Relaxed structures: Fm-3m Rb2Te(111) on P-3m1 HfS2(0001)

1 cell of Rb2Te(111) on 3 of HfS2(0001), with [1-10] along [1-100]; the film is strained by +4.7% and +4.7% in the plane and −3.8% along its normal. The learned potential PET-MAD placed the film on the substrate, for up to three pairs of terminations. DFT then relaxed up to 6 Å on each side of the interface, with the rest of the substrate held and the rest of the film rigid, and the same atoms of each slab alone.

The interface (12 Hf, 8 Rb, 24 S and 4 Te atoms), relaxed in r2SCAN+rVV10:
48
Lattice="0 6.287 0 -5.4447 -3.1435 0 0 0 53.76" pbc="T T F"
S -1.817 1.04 7.096
S -3.631 4.183 7.096
S -0.002 4.183 7.096
Hf -3.635 -0.014 8.532
Hf -1.82 3.13 8.532
Hf -0.005 6.273 8.532
S -3.633 2.088 9.967
S -0.003 2.088 9.967
S -1.818 5.232 9.967
S -3.63 -2.096 12.978
S -1.815 1.048 12.978
S 0 4.191 12.978
Hf -3.63 0 14.414
Hf 0 0 14.414
Hf -1.815 3.143 14.414
S -1.815 -1.048 15.849
S -3.63 2.096 15.849
S 0 2.096 15.849
S -3.63 -2.096 18.863
S -1.815 1.048 18.863
S 0 4.191 18.863
Hf -3.63 0 20.299
Hf 0 0 20.299
Hf -1.815 3.143 20.299
S -1.815 -1.048 21.735
S -3.63 2.096 21.735
S 0 2.096 21.735
S -3.637 -2.084 24.728
S -1.822 1.06 24.728
S -0.007 4.203 24.728
Hf -3.637 0.011 26.159
Hf -0.006 0.011 26.158
Hf -1.823 3.156 26.159
S -1.817 -1.033 27.62
S -3.635 2.101 27.619
S -0.012 2.109 27.619
Rb -3.648 -2.089 30.332
Te -1.837 1.052 31.489
Rb -0.023 4.195 32.469
Rb -1.854 1.056 35.052
Te -0.042 4.197 36.157
Rb -3.672 -2.09 37.268
Rb -0.039 4.199 39.766
Te -3.672 -2.09 40.872
Rb -1.857 1.053 41.982
Rb -3.661 -2.078 44.472
Te -1.86 1.056 45.628
Rb -0.044 4.199 46.649

The strained slab of Fm-3m Rb2Te(111) alone (8 Rb and 4 Te atoms), relaxed in r2SCAN+rVV10:
12
Lattice="0 6.287 0 -5.4447 -3.1435 0 0 0 30.24" pbc="T T F"
Rb -3.67 -2.082 7.005
Te -1.855 1.062 8.003
Rb -0.035 4.198 9.143
Rb -1.863 1.054 11.638
Te -0.051 4.196 12.743
Rb -3.68 -2.092 13.854
Rb -0.048 4.198 16.352
Te -3.681 -2.091 17.458
Rb -1.866 1.051 18.568
Rb -3.67 -2.08 21.058
Te -1.869 1.054 22.214
Rb -0.053 4.197 23.235
